Relaxed point defects in CdAl2Se2S2 (R-3m)

Each is one defect in a periodic cell, named by the atoms that it adds and removes. Nearby atoms may have rearranged, and its site needn't be the most stable one. Unless it was free, the lattice is the bulk crystal's, which may come from another functional.

One S vacancy (Al14Cd7S13Se14, charge +2), loosely relaxed in r2SCAN+rVV10:
48
Lattice="-9.6386 -3.3389 0 -7.7108 6.6778 0 -1.9277 -1.113 -12.6665" pbc="T T T"
Cd -11.434 -4.349 -12.333
Cd -5.904 -1.021 -12.31
Cd -11.533 2.091 -12.34
S -15.417 0.012 -11.277
S -11.557 -0.166 -11.184
S -3.846 0.015 -11.159
S -7.871 0.098 -11.17
S -13.487 3.334 -11.249
S -9.628 3.391 -11.175
S -9.49 -3.268 -11.118
Al -15.419 0.018 -9.111
Al -13.485 3.341 -9.064
Al -9.52 -3.262 -8.956
Al -11.565 -0.034 -9.022
Al -7.749 0.035 -9.006
Al -3.944 0.055 -8.984
Al -9.632 3.276 -8.996
Se -13.525 -1.079 -7.97
Se -5.831 -1.127 -7.993
Se -15.369 2.198 -7.972
Se -11.586 2.211 -8.004
Se -7.678 2.257 -7.971
Se -9.645 -1.073 -7.892
Se -9.638 5.591 -7.926
Al -9.642 5.54 -5.215
Se -9.537 -3.292 -4.767
Se -3.962 0.037 -4.769
Se -9.622 3.184 -4.802
Se -11.565 -0.003 -4.629
Se -7.711 -0.014 -4.576
Se -13.507 3.319 -4.635
Se -5.76 3.316 -4.629
Al -5.788 -1.162 -3.573
Al -9.669 -1.123 -3.577
Al -15.434 2.175 -3.591
Al -11.581 2.242 -3.603
Al -7.684 2.231 -3.578
Al -3.82 2.205 -3.583
S -9.69 -1.251 -1.406
S -5.658 -1.072 -1.408
S -3.806 2.088 -1.417
S -15.552 2.259 -1.427
S -11.452 2.334 -1.445
S -7.795 2.328 -1.411
Cd -7.712 -0.011 -0.156
Cd -11.582 0.048 -0.083
Cd -13.505 3.313 -0.11
Cd -5.745 3.346 -0.085

One S vacancy (Al14Cd7S13Se14, charge -2), loosely relaxed in r2SCAN+rVV10:
48
Lattice="-9.6386 -3.3389 0 -7.7108 6.6778 0 -1.9277 -1.113 -12.6665" pbc="T T T"
Cd -9.678 -0.987 -12.653
Cd -5.742 -1.228 -12.617
Cd -13.4 -1.081 -12.648
Cd -19.144 2.254 -12.438
S -15.428 -0.021 -11.273
S -13.372 3.221 -11.292
S -9.73 3.296 -11.312
S -7.661 -0.006 -11.213
S -3.86 -0.018 -11.193
S -11.554 0.095 -11.198
S -9.504 -3.287 -11.145
Al -9.638 3.32 -9.153
Al -15.397 -0.028 -9.115
Al -11.536 -0.036 -9.074
Al -7.702 -0.016 -9.056
Al -13.447 3.301 -9.142
Al -9.587 -3.359 -8.994
Al -3.845 -0.032 -9.035
Se -5.781 -1.164 -8.02
Se -13.491 -1.142 -8.01
Se -9.617 -1.122 -7.964
Se -15.35 2.168 -8.024
Se -11.536 2.216 -8.011
Se -7.706 2.226 -8.048
Se -9.624 5.52 -8.02
Se -17.126 3.235 -4.868
Se -3.954 -0.078 -4.576
Se -11.594 -0.046 -4.631
Se -13.44 3.307 -4.604
Se -5.751 3.251 -4.591
Se -9.611 3.362 -4.604
Se -7.864 -0.086 -4.504
Al -15.405 2.179 -3.673
Al -11.465 2.211 -3.664
Al -5.917 -1.113 -3.602
Al -3.816 2.129 -3.588
Al -7.779 2.156 -3.65
Al -10.156 -1.65 -3.408
Al -2.064 -0.338 -2.918
S -15.442 2.211 -1.468
S -11.463 2.252 -1.468
S -7.836 2.364 -1.452
S -5.818 -1.07 -1.403
S -3.799 2.132 -1.387
S -9.573 -1.209 -1.312
Cd -9.711 4.222 -1.13
Cd -13.449 3.323 -0.094
Cd -5.807 3.309 -0.081

One S vacancy (Al14Cd7S13Se14, charge +1, atomic moments summing to 0.4 μB), relaxed in r2SCAN+rVV10:
48
Lattice="-9.6386 -3.3389 0 -7.7108 6.6778 0 -1.9277 -1.113 -12.6665" pbc="T T T"
Cd -11.425 -4.344 -12.356
Cd -5.935 -1.035 -12.358
Cd -11.549 2.059 -12.373
S -9.475 -3.246 -11.16
S -11.558 -0.174 -11.162
S -15.417 0.009 -11.244
S -3.875 0.007 -11.228
S -7.866 0.097 -11.155
S -13.476 3.334 -11.241
S -9.647 3.369 -11.247
Al -15.416 0.023 -9.081
Al -3.914 0.04 -9.053
Al -13.483 3.346 -9.059
Al -9.629 3.3 -9.072
Al -9.551 -3.277 -9.003
Al -11.561 -0.032 -9.003
Al -7.745 0.031 -8.995
Se -9.637 5.575 -8.087
Se -13.522 -1.107 -7.981
Se -5.806 -1.112 -8.007
Se -15.383 2.219 -7.979
Se -11.566 2.225 -8.022
Se -7.7 2.268 -7.987
Se -9.64 -1.093 -7.896
Al -9.655 5.595 -5.175
Se -9.452 -3.27 -4.686
Se -4.061 0.071 -4.69
Se -9.613 3.162 -4.737
Se -11.585 -0.045 -4.597
Se -7.733 -0.014 -4.557
Se -13.439 3.31 -4.6
Se -5.775 3.366 -4.598
Al -5.816 -1.153 -3.563
Al -9.651 -1.139 -3.57
Al -15.389 2.232 -3.562
Al -11.521 2.203 -3.595
Al -7.699 2.235 -3.582
Al -3.882 2.208 -3.574
S -9.693 -1.229 -1.393
S -5.675 -1.104 -1.392
S -3.82 2.108 -1.403
S -15.528 2.251 -1.395
S -11.459 2.311 -1.424
S -7.774 2.317 -1.408
Cd -7.711 -0.001 -0.166
Cd -11.588 0.042 -0.073
Cd -13.497 3.299 -0.091
Cd -5.739 3.343 -0.074

One S vacancy (Al14Cd7S13Se14, charge -1, atomic moments summing to 0.4 μB), relaxed in r2SCAN+rVV10:
48
Lattice="-9.6386 -3.3389 0 -7.7108 6.6778 0 -1.9277 -1.113 -12.6665" pbc="T T T"
Cd -13.438 -1.048 -12.623
Cd -5.849 -1.131 -12.492
Cd -19.16 2.2 -12.435
S -15.457 -0.014 -11.255
S -13.353 3.262 -11.336
S -9.76 3.259 -11.319
S -9.53 -3.293 -11.188
S -7.772 0.011 -11.195
S -3.846 -0.006 -11.218
S -11.578 0.119 -11.227
Al -13.451 3.313 -9.171
Al -9.653 3.322 -9.155
Al -15.413 -0.014 -9.096
Al -11.559 -0.031 -9.097
Al -3.845 -0.017 -9.05
Al -9.606 -3.347 -9.031
Al -7.722 -0.006 -9.037
Se -5.784 -1.155 -8.048
Se -13.502 -1.135 -8.016
Se -9.645 -1.128 -7.971
Se -15.368 2.205 -8.042
Se -11.559 2.218 -8.031
Se -7.721 2.237 -8.04
Se -9.626 5.53 -8.039
Se -9.621 3.28 -4.685
Se -9.631 -3.453 -4.595
Se -11.581 -0.081 -4.622
Se -7.755 -0.101 -4.576
Se -3.862 -0.099 -4.567
Se -13.484 3.286 -4.624
Se -5.745 3.252 -4.593
Al -11.481 2.193 -3.681
Al -7.783 2.181 -3.666
Al -9.715 -1.263 -3.559
Al -5.797 -1.164 -3.581
Al -15.411 2.154 -3.609
Al -3.817 2.097 -3.55
Al -1.922 -0.45 -2.896
S -11.463 2.262 -1.493
S -7.818 2.287 -1.478
S -9.676 -1.26 -1.367
S -5.803 -1.077 -1.401
S -3.811 2.143 -1.362
S -15.425 2.201 -1.428
Cd -9.658 4.159 -1.075
Cd -13.426 3.322 -0.065
Cd -5.823 3.299 -0.064
Cd -7.825 0.06 -0.007

One Se vacancy (Al14Cd7S14Se13, charge +2), relaxed in r2SCAN+rVV10:
48
Lattice="-9.6386 -3.3389 0 -7.7108 6.6778 0 -1.9277 -1.113 -12.6665" pbc="T T T"
Cd -13.431 -1.247 -12.657
Cd -5.651 -1.195 -12.581
Cd -11.556 2.094 -12.613
S -9.694 -3.597 -11.287
S -9.511 3.257 -11.326
S -3.671 -0.178 -11.153
S -11.547 -0.111 -11.16
S -13.463 3.25 -11.21
S -5.843 2.607 -10.813
S -7.842 -0.531 -10.739
Al -8.854 -2.363 -9.723
Al -4.694 0.954 -9.631
Al -9.597 2.929 -9.24
Al -13.351 3.671 -9.073
Al -11.625 0.129 -8.998
Al -15.437 0.381 -8.893
Al -7.764 0.186 -8.628
Se -15.408 2.704 -8.149
Se -5.619 -0.739 -8.003
Se -11.526 2.417 -7.982
Se -9.77 -1.002 -7.852
Se -13.558 -0.815 -7.878
Se -7.77 2.528 -7.787
Se -9.656 -3.44 -4.718
Se -7.702 -0.057 -4.689
Se -3.833 -0.045 -4.662
Se -11.619 -0.029 -4.628
Se -9.678 3.246 -4.603
Se -5.79 3.246 -4.591
Se -13.467 3.296 -4.644
Al -9.659 -1.191 -3.737
Al -15.423 2.175 -3.679
Al -5.773 -1.152 -3.626
Al -7.747 2.14 -3.59
Al -3.854 2.135 -3.554
Al -9.648 5.488 -3.624
Al -11.597 2.159 -3.517
S -9.695 -1.193 -1.564
S -15.34 2.165 -1.495
S -9.66 5.396 -1.455
S -5.725 -1.019 -1.45
S -7.751 2.072 -1.406
S -3.835 2.115 -1.351
S -11.619 2.117 -1.327
Cd -7.72 6.582 -0.327
Cd -5.807 3.257 -0.244
Cd -13.488 3.446 -0.166
Cd -7.807 -0.21 -0.118

One Se vacancy (Al14Cd7S14Se13, charge -2), loosely relaxed in r2SCAN+rVV10:
48
Lattice="-9.6386 -3.3389 0 -7.7108 6.6778 0 -1.9277 -1.113 -12.6665" pbc="T T T"
Cd -11.543 -4.4 -12.623
Cd -13.495 -1.084 -12.647
Cd -9.631 -1.063 -12.642
Cd -5.764 -1.071 -12.624
Cd -11.54 2.307 -12.509
Cd -7.722 2.305 -12.544
S -9.56 -3.291 -11.282
S -15.384 0.02 -11.193
S -11.571 0.024 -11.223
S -7.724 0.045 -11.221
S -3.867 0.04 -11.246
S -13.522 3.379 -11.204
S -9.625 3.471 -11.178
Al -3.796 -0.479 -9.065
Al -17.409 2.873 -9.107
Al -15.402 -0.164 -8.998
Al -11.584 -0.047 -9.02
Al -7.869 0.01 -9.029
Al -13.448 3.273 -9.009
Al -9.63 4.233 -9.044
Se -13.441 -1.357 -8.081
Se -9.71 -1.308 -8.094
Se -11.488 2.237 -8.09
Se -7.856 2.315 -8.102
Se -5.966 -1.156 -8.029
Se -15.299 2.081 -8.007
Se -9.639 -3.344 -4.696
Se -11.567 0.008 -4.679
Se -7.712 0.022 -4.67
Se -3.838 0.003 -4.693
Se -13.48 3.348 -4.681
Se -9.632 3.348 -4.679
Se -5.781 3.328 -4.684
Al -9.641 -1.117 -3.626
Al -5.778 -1.102 -3.625
Al -15.415 2.218 -3.636
Al -11.565 2.23 -3.605
Al -7.712 2.24 -3.583
Al -3.854 2.223 -3.61
Al -9.639 5.564 -3.603
S -9.629 -1.085 -1.478
S -5.76 -1.068 -1.478
S -15.409 2.24 -1.491
S -11.527 2.265 -1.452
S -3.882 2.267 -1.46
S -9.631 5.589 -1.462
S -7.717 2.288 -1.429
Cd -13.483 3.355 -0.009

One Se vacancy (Al14Cd7S14Se13, charge +1, atomic moments summing to 0.4 μB), relaxed in r2SCAN+rVV10:
48
Lattice="-9.6386 -3.3389 0 -7.7108 6.6778 0 -1.9277 -1.113 -12.6665" pbc="T T T"
Cd -13.449 -1.225 -12.623
Cd -11.512 2.118 -12.582
Cd -5.668 -1.184 -12.549
S -9.677 -3.623 -11.281
S -9.507 3.312 -11.337
S -11.55 -0.098 -11.161
S -3.688 -0.145 -11.151
S -13.443 3.244 -11.211
S -7.834 -0.598 -10.827
S -5.86 2.626 -10.785
Al -8.803 -2.397 -9.726
Al -4.724 0.963 -9.605
Al -9.485 2.526 -9.325
Al -13.307 3.699 -9.07
Al -11.569 0.159 -8.984
Al -7.953 0.331 -8.759
Al -15.431 0.373 -8.833
Se -15.359 2.715 -8.153
Se -5.756 -0.685 -8.062
Se -11.5 2.439 -8.002
Se -9.775 -1.085 -7.874
Se -13.517 -0.823 -7.89
Se -7.691 2.652 -7.693
Se -9.658 -3.439 -4.715
Se -7.714 -0.071 -4.707
Se -3.839 -0.038 -4.662
Se -13.464 3.291 -4.653
Se -11.615 -0.042 -4.605
Se -9.688 3.245 -4.613
Se -5.775 3.246 -4.591
Al -9.652 -1.197 -3.706
Al -15.421 2.174 -3.68
Al -5.782 -1.155 -3.635
Al -7.747 2.134 -3.62
Al -9.653 5.486 -3.625
Al -3.859 2.133 -3.525
Al -11.598 2.157 -3.509
S -9.697 -1.19 -1.537
S -5.736 -1.025 -1.466
S -15.338 2.176 -1.507
S -9.678 5.415 -1.462
S -7.766 2.064 -1.446
S -11.603 2.131 -1.322
S -3.866 2.136 -1.325
Cd -7.726 6.578 -0.3
Cd -5.86 3.274 -0.218
Cd -7.799 -0.194 -0.078
Cd -13.48 3.447 -0.148

One Se vacancy (Al14Cd7S14Se13, charge -1, atomic moments summing to 0.4 μB), relaxed in r2SCAN+rVV10:
48
Lattice="-9.6386 -3.3389 0 -7.7108 6.6778 0 -1.9277 -1.113 -12.6665" pbc="T T T"
Cd -11.552 -4.437 -12.665
Cd -13.486 -1.096 -12.665
Cd -9.636 -1.078 -12.665
Cd -15.423 2.227 -12.665
Cd -5.775 -1.092 -12.633
Cd -11.561 2.278 -12.573
Cd -7.711 2.267 -12.596
S -9.61 -3.318 -11.246
S -15.388 -0.005 -11.205
S -11.565 0.023 -11.227
S -7.727 0.025 -11.222
S -3.848 0.013 -11.236
S -13.527 3.36 -11.212
S -9.63 3.424 -11.2
Al -9.725 -3.664 -9.082
Al -3.749 -0.323 -9.068
Al -9.649 3.983 -9.05
Al -15.397 -0.125 -9.023
Al -11.55 0 -9.044
Al -7.817 0.017 -9.044
Al -13.489 3.308 -9.029
Se -13.418 -1.279 -8.061
Se -9.692 -1.254 -8.06
Se -11.5 2.298 -8.072
Se -7.826 2.319 -8.07
Se -5.877 -1.12 -8.028
Se -15.359 2.117 -8.006
Se -9.642 -3.344 -4.681
Se -11.566 0.009 -4.668
Se -7.71 0.018 -4.666
Se -3.846 0.001 -4.673
Se -13.487 3.348 -4.675
Se -9.634 3.349 -4.68
Se -5.779 3.332 -4.673
Al -9.64 -1.113 -3.621
Al -5.786 -1.108 -3.611
Al -15.416 2.221 -3.625
Al -11.566 2.234 -3.607
Al -7.714 2.24 -3.594
Al -3.854 2.225 -3.604
Al -9.642 5.561 -3.603
S -9.629 -1.1 -1.466
S -5.776 -1.092 -1.455
S -15.407 2.228 -1.472
S -9.644 5.578 -1.454
S -3.866 2.244 -1.447
S -11.544 2.251 -1.449
S -7.717 2.272 -1.436

One Cd vacancy (Al14Cd6S14Se14, charge -2), relaxed in r2SCAN+rVV10:
48
Lattice="-9.6386 -3.3389 0 -7.7108 6.6778 0 -1.9277 -1.113 -12.6665" pbc="T T T"
Cd -9.688 -1.235 -12.653
Cd -5.655 -1.089 -12.656
Cd -7.792 2.327 -12.646
S -7.717 0.006 -11.271
S -9.734 -3.41 -11.222
S -15.373 -0.038 -11.237
S -3.744 -0.049 -11.227
S -11.558 0.067 -11.241
S -13.55 3.33 -11.241
S -9.648 3.48 -11.231
Al -9.636 -3.323 -9.105
Al -15.413 0.021 -9.089
Al -11.563 0.025 -9.092
Al -7.71 0.019 -9.121
Al -3.848 0.015 -9.111
Al -13.496 3.359 -9.093
Al -9.638 3.367 -9.113
Se -13.49 -1.092 -8.022
Se -9.636 -1.084 -8.033
Se -5.797 -1.096 -8.033
Se -15.416 2.239 -8.015
Se -11.575 2.245 -8.023
Se -7.707 2.234 -8.039
Se -9.64 5.581 -7.982
Se -9.635 -3.353 -4.692
Se -7.703 -0.023 -4.652
Se -3.857 -0.012 -4.657
Se -5.788 3.314 -4.652
Se -11.569 -0.01 -4.633
Se -13.482 3.322 -4.634
Se -9.638 3.308 -4.641
Al -9.638 -1.141 -3.557
Al -5.78 -1.13 -3.58
Al -15.432 2.206 -3.563
Al -11.566 2.206 -3.552
Al -7.713 2.197 -3.581
Al -3.863 2.205 -3.585
Al -9.638 5.548 -3.568
S -9.537 5.635 -1.451
S -9.63 -1.249 -1.439
S -5.723 -1.102 -1.432
S -11.557 2.221 -1.402
S -7.716 2.159 -1.432
S -15.521 2.273 -1.446
S -3.903 2.264 -1.436
Cd -11.488 -0.099 -0.025
Cd -13.613 3.319 -0.015
Cd -9.587 3.46 -0.019

One Al vacancy (Al13Cd7S14Se14, charge -3), relaxed in r2SCAN+rVV10:
48
Lattice="-9.6386 -3.3389 0 -7.7108 6.6778 0 -1.9277 -1.113 -12.6665" pbc="T T T"
S -9.704 -3.361 -11.214
S -15.419 0.006 -11.205
S -7.65 -0.039 -11.228
S -11.561 0.083 -11.239
S -13.517 3.329 -11.168
S -3.851 0.037 -11.141
S -9.611 3.315 -11.14
Al -9.659 -3.328 -9.065
Al -15.416 0.02 -9.057
Al -11.569 0.04 -9.092
Al -7.696 0.01 -9.082
Al -3.85 0.023 -9.003
Al -13.506 3.35 -9.033
Al -9.626 3.355 -9.002
Se -13.486 -1.065 -7.981
Se -9.649 -1.086 -8.03
Se -5.797 -1.105 -7.967
Se -15.449 2.237 -7.98
Se -11.579 2.234 -7.969
Se -7.684 2.217 -7.977
Se -9.636 5.582 -7.938
Se -9.566 -3.322 -4.667
Se -3.937 0.038 -4.681
Se -9.634 3.231 -4.69
Se -11.59 -0.062 -4.587
Se -7.711 -0.028 -4.585
Se -13.437 3.311 -4.589
Se -5.8 3.375 -4.589
Al -9.633 -1.226 -3.627
Al -5.711 -1.081 -3.635
Al -3.909 2.125 -3.621
Al -11.458 2.205 -3.63
Al -7.792 2.238 -3.642
Al -15.473 2.293 -3.617
S -9.627 5.565 -1.5
S -9.623 -1.104 -1.432
S -5.797 -1.114 -1.438
S -15.389 2.231 -1.421
S -11.572 2.193 -1.436
S -7.695 2.201 -1.445
S -3.874 2.244 -1.426
Cd -9.634 3.464 -0.161
Cd -3.732 -0.064 -0.144
Cd -7.82 6.604 -0.123
Cd -11.549 -0.012 -0.032
Cd -7.707 -0.003 -0.014
Cd -5.798 3.331 -0.028
Cd -13.489 3.358 -0.03

One Al vacancy (Al13Cd7S14Se14, charge -2, atomic moments summing to 0.7 μB), relaxed in r2SCAN+rVV10:
48
Lattice="-9.6386 -3.3389 0 -7.7108 6.6778 0 -1.9277 -1.113 -12.6665" pbc="T T T"
Cd -9.632 -1.119 -12.663
S -9.702 -3.353 -11.215
S -15.421 0.012 -11.207
S -7.655 -0.038 -11.23
S -3.844 0.019 -11.187
S -11.557 0.059 -11.216
S -13.514 3.345 -11.194
S -9.623 3.338 -11.186
Al -9.658 -3.323 -9.06
Al -15.419 0.019 -9.052
Al -11.566 0.035 -9.057
Al -7.701 0.012 -9.077
Al -3.848 0.01 -9.037
Al -13.497 3.36 -9.044
Al -9.641 3.365 -9.029
Se -13.49 -1.088 -7.996
Se -9.643 -1.09 -8.014
Se -5.791 -1.098 -7.98
Se -15.436 2.245 -7.998
Se -11.578 2.243 -7.978
Se -7.707 2.23 -8.002
Se -9.641 5.581 -7.955
Se -9.633 3.254 -4.699
Se -9.598 -3.337 -4.623
Se -11.583 -0.047 -4.58
Se -7.709 -0.01 -4.585
Se -3.876 0.001 -4.612
Se -13.436 3.323 -4.59
Se -5.797 3.367 -4.585
Al -9.627 -1.212 -3.627
Al -5.722 -1.078 -3.631
Al -3.897 2.133 -3.625
Al -11.454 2.226 -3.636
Al -15.458 2.293 -3.624
Al -7.801 2.257 -3.643
S -9.623 5.494 -1.561
S -9.636 -1.104 -1.427
S -5.803 -1.105 -1.433
S -15.387 2.206 -1.426
S -11.561 2.225 -1.428
S -7.736 2.237 -1.431
S -3.849 2.223 -1.423
Cd -3.741 -0.066 -0.151
Cd -7.802 6.616 -0.162
Cd -11.556 -0.001 -0.007
Cd -5.785 3.317 -0.012
Cd -13.511 3.361 -0.017
Cd -9.652 3.394 -0.047

One interstitial S atom (Al14Cd7S15Se14, charge -2), loosely relaxed in r2SCAN+rVV10:
50
Lattice="-9.6386 -3.3389 0 -7.7108 6.6778 0 -1.9277 -1.113 -12.6665" pbc="T T T"
Cd -13.582 -1.214 -12.655
Cd -7.788 2.311 -12.643
Cd -5.807 -1.13 -12.446
Cd -11.61 2.234 -12.442
Cd -9.682 5.55 -12.426
S -9.503 -3.301 -11.362
S -11.624 -0.173 -11.364
S -7.877 0.097 -11.354
S -15.447 -0.012 -11.187
S -3.903 -0.052 -11.051
S -13.506 3.341 -11.061
S -9.709 3.354 -11.07
Al -9.254 -3.274 -9.196
Al -11.687 -0.412 -9.194
Al -8.044 0.289 -9.186
Al -15.451 -0.022 -9.003
Al -4 -0.295 -8.817
Al -13.247 3.378 -8.827
Al -9.867 3.525 -8.828
Se -6.341 -0.862 -8.162
Se -11.515 1.659 -8.191
Se -9.188 5.82 -8.192
Se -9.667 -1.16 -8.129
Se -13.62 -1.305 -8.002
Se -15.247 2.206 -7.98
Se -7.844 2.385 -7.991
S -11.622 4.442 -7.616
Se -9.655 -3.38 -4.666
Se -7.741 -0.01 -4.658
Se -3.841 0.004 -4.658
Se -13.521 3.318 -4.655
Se -9.673 3.351 -4.663
Se -11.585 -0.016 -4.648
Se -5.79 3.322 -4.647
Al -9.663 -1.16 -3.614
Al -5.785 -1.116 -3.637
Al -15.45 2.204 -3.581
Al -11.588 2.218 -3.596
Al -7.755 2.224 -3.619
Al -3.865 2.208 -3.573
Al -9.656 5.553 -3.534
S -9.698 -1.222 -1.468
S -5.722 -1.112 -1.488
S -7.794 2.293 -1.476
S -11.544 2.192 -1.44
S -3.924 2.186 -1.42
S -15.457 2.252 -1.429
S -9.668 5.559 -1.381
Cd -7.741 -0.008 -0.206
Cd -13.425 3.309 -0.016

One interstitial S atom (Al14Cd7S15Se14, charge -1, atomic moments summing to 0.6 μB), loosely relaxed in r2SCAN+rVV10:
50
Lattice="-9.6386 -3.3389 0 -7.7108 6.6778 0 -1.9277 -1.113 -12.6665" pbc="T T T"
Cd -13.564 -1.18 -12.66
Cd -7.763 2.281 -12.653
Cd -5.793 -1.118 -12.49
Cd -11.595 2.237 -12.503
Cd -9.682 5.542 -12.539
S -9.542 -3.314 -11.345
S -11.61 -0.131 -11.336
S -7.844 0.068 -11.314
S -15.444 -0.005 -11.199
S -3.876 -0.04 -11.077
S -13.491 3.348 -11.097
S -9.681 3.368 -11.102
Al -9.296 -3.268 -9.204
Al -11.747 -0.353 -9.183
Al -8.02 0.2 -9.156
Al -15.468 -0.008 -9.027
Al -4.022 -0.206 -8.877
Al -13.275 3.408 -8.897
Al -9.791 3.456 -8.896
Se -9.739 -1.15 -8.093
Se -6.284 -0.916 -8.064
Se -11.555 1.702 -8.092
Se -13.647 -1.267 -7.98
Se -15.278 2.222 -7.997
Se -7.821 2.33 -7.983
Se -9.206 5.831 -8.027
S -11.466 4.501 -7.733
Se -3.86 -0.015 -4.654
Se -13.522 3.315 -4.661
Se -9.678 3.333 -4.658
Se -9.664 -3.383 -4.648
Se -11.601 -0.033 -4.636
Se -7.752 -0.017 -4.638
Se -5.801 3.312 -4.642
Al -9.677 -1.164 -3.604
Al -5.801 -1.13 -3.622
Al -15.453 2.197 -3.589
Al -11.599 2.203 -3.596
Al -7.76 2.216 -3.608
Al -3.882 2.192 -3.57
Al -9.667 5.538 -3.549
S -9.694 -1.199 -1.451
S -5.731 -1.116 -1.467
S -7.778 2.282 -1.456
S -15.448 2.238 -1.431
S -11.55 2.198 -1.437
S -3.909 2.183 -1.411
S -9.675 5.549 -1.391
Cd -7.731 -0.007 -0.185
Cd -13.44 3.315 -0.022

One interstitial Se atom (Al14Cd7S14Se15, charge -2), loosely relaxed in r2SCAN+rVV10:
50
Lattice="-9.6386 -3.3389 0 -7.7108 6.6778 0 -1.9277 -1.113 -12.6665" pbc="T T T"
Cd -13.558 -1.196 -12.654
Cd -7.758 2.345 -12.597
Cd -5.778 -1.104 -12.425
Cd -1.938 -1.092 -12.408
Cd -11.582 2.25 -12.431
S -9.463 -3.266 -11.37
S -11.591 -0.17 -11.382
S -7.862 0.116 -11.356
S -15.409 0.017 -11.17
S -13.479 3.363 -11.054
S -9.685 3.386 -11.063
S -3.874 -0.028 -11.032
Al -9.207 -3.245 -9.207
Al -11.66 -0.42 -9.218
Al -8.036 0.316 -9.192
Al -15.423 -0.003 -8.989
Al -3.965 -0.258 -8.795
Al -13.226 3.392 -8.819
Al -9.816 3.537 -8.818
Se -11.486 1.671 -8.269
Se -6.317 -0.848 -8.21
Se -9.155 5.845 -8.233
Se -9.643 -1.14 -8.125
Se -13.586 -1.274 -7.983
Se -15.22 2.224 -7.974
Se -7.81 2.398 -7.971
Se -11.583 4.446 -7.358
Se -9.639 -3.377 -4.662
Se -7.717 -0.003 -4.656
Se -11.563 -0.003 -4.641
Se -3.81 0.027 -4.626
Se -13.514 3.316 -4.616
Se -5.758 3.337 -4.626
Se -9.631 3.354 -4.619
Al -9.64 -1.155 -3.618
Al -5.762 -1.104 -3.632
Al -15.443 2.213 -3.551
Al -11.562 2.224 -3.581
Al -7.715 2.224 -3.599
Al -3.837 2.225 -3.547
Al -9.628 5.565 -3.506
S -9.676 -1.21 -1.472
S -5.686 -1.093 -1.485
S -7.756 2.319 -1.461
S -11.514 2.208 -1.427
S -3.903 2.21 -1.396
S -15.438 2.267 -1.402
S -9.642 5.58 -1.355
Cd -7.71 0.012 -0.239
Cd -13.396 3.331 -0.021

One interstitial Se atom (Al14Cd7S14Se15, charge -1, atomic moments summing to 0.6 μB), loosely relaxed in r2SCAN+rVV10:
50
Lattice="-9.6386 -3.3389 0 -7.7108 6.6778 0 -1.9277 -1.113 -12.6665" pbc="T T T"
Cd -13.543 -1.174 -12.651
Cd -7.745 2.306 -12.639
Cd -5.775 -1.11 -12.484
Cd -11.588 2.24 -12.509
Cd -9.658 5.557 -12.498
S -9.503 -3.29 -11.321
S -11.59 -0.131 -11.338
S -7.825 0.084 -11.313
S -15.425 0.008 -11.18
S -3.871 -0.034 -11.074
S -13.474 3.355 -11.09
S -9.684 3.355 -11.116
Al -9.164 -3.235 -9.186
Al -11.696 -0.34 -9.185
Al -8.02 0.209 -9.161
Al -15.443 -0.021 -9.01
Al -3.98 -0.198 -8.87
Al -13.248 3.383 -8.887
Al -9.773 3.457 -8.907
Se -9.172 5.783 -8.267
Se -11.522 1.76 -8.151
Se -9.706 -1.144 -8.075
Se -6.263 -0.964 -8.137
Se -13.599 -1.259 -7.974
Se -15.224 2.202 -7.962
Se -7.799 2.322 -7.973
Se -11.422 4.618 -7.336
Se -9.644 -3.352 -4.661
Se -11.568 0.008 -4.627
Se -7.719 0.009 -4.638
Se -3.828 0.05 -4.603
Se -13.502 3.344 -4.624
Se -9.63 3.358 -4.614
Se -5.769 3.35 -4.631
Al -9.646 -1.136 -3.601
Al -5.771 -1.091 -3.606
Al -15.443 2.231 -3.571
Al -11.565 2.236 -3.578
Al -7.712 2.235 -3.59
Al -3.851 2.251 -3.542
Al -9.633 5.578 -3.528
S -5.707 -1.102 -1.454
S -9.671 -1.19 -1.449
S -11.535 2.211 -1.421
S -3.891 2.215 -1.387
S -15.438 2.265 -1.415
S -7.746 2.293 -1.443
S -9.646 5.574 -1.373
Cd -7.71 0.003 -0.179
Cd -13.424 3.325 -0.011

One interstitial Cd atom (Al14Cd8S14Se14, charge +2), loosely relaxed in r2SCAN+rVV10:
50
Lattice="-9.6386 -3.3389 0 -7.7108 6.6778 0 -1.9277 -1.113 -12.6665" pbc="T T T"
Cd -5.857 -1.147 -12.637
Cd -13.563 -1.045 -12.617
Cd -9.614 -1.019 -12.644
Cd -11.599 2.132 -12.601
Cd -7.65 2.16 -12.632
Cd -15.352 2.256 -12.617
S -11.586 -0.075 -11.162
S -15.48 0.059 -11.166
S -13.438 3.348 -11.161
S -9.481 -3.214 -11.097
S -7.706 -0.007 -11.134
S -4.053 0.102 -11.091
S -9.637 3.122 -11.085
Cd -9.651 5.556 -11.116
Al -15.443 0.031 -8.994
Al -11.586 -0.01 -8.991
Al -7.718 0.007 -8.966
Al -13.483 3.343 -8.99
Al -9.547 -3.26 -8.902
Al -3.977 0.06 -8.895
Al -9.637 3.225 -8.891
Se -9.65 5.575 -8.026
Se -13.53 -1.07 -7.912
Se -9.656 -1.066 -7.882
Se -5.831 -1.139 -7.888
Se -15.4 2.234 -7.9
Se -11.6 2.196 -7.907
Se -7.679 2.214 -7.887
Se -11.602 0.008 -4.682
Se -7.684 0.028 -4.675
Se -3.887 -0.009 -4.676
Se -9.625 3.29 -4.695
Se -5.758 3.294 -4.669
Se -13.458 3.364 -4.691
Se -9.635 -3.354 -4.562
Al -9.641 -1.01 -3.688
Al -15.316 2.167 -3.687
Al -9.732 5.488 -3.681
Al -5.804 -1.119 -3.589
Al -11.568 2.22 -3.617
Al -7.697 2.231 -3.587
Al -3.846 2.193 -3.584
S -9.648 -0.896 -1.494
S -15.232 2.124 -1.49
S -9.799 5.438 -1.484
Cd -9.632 -3.328 -1.414
S -5.847 -1.122 -1.417
S -11.576 2.233 -1.448
S -3.804 2.167 -1.413
S -7.699 2.3 -1.416
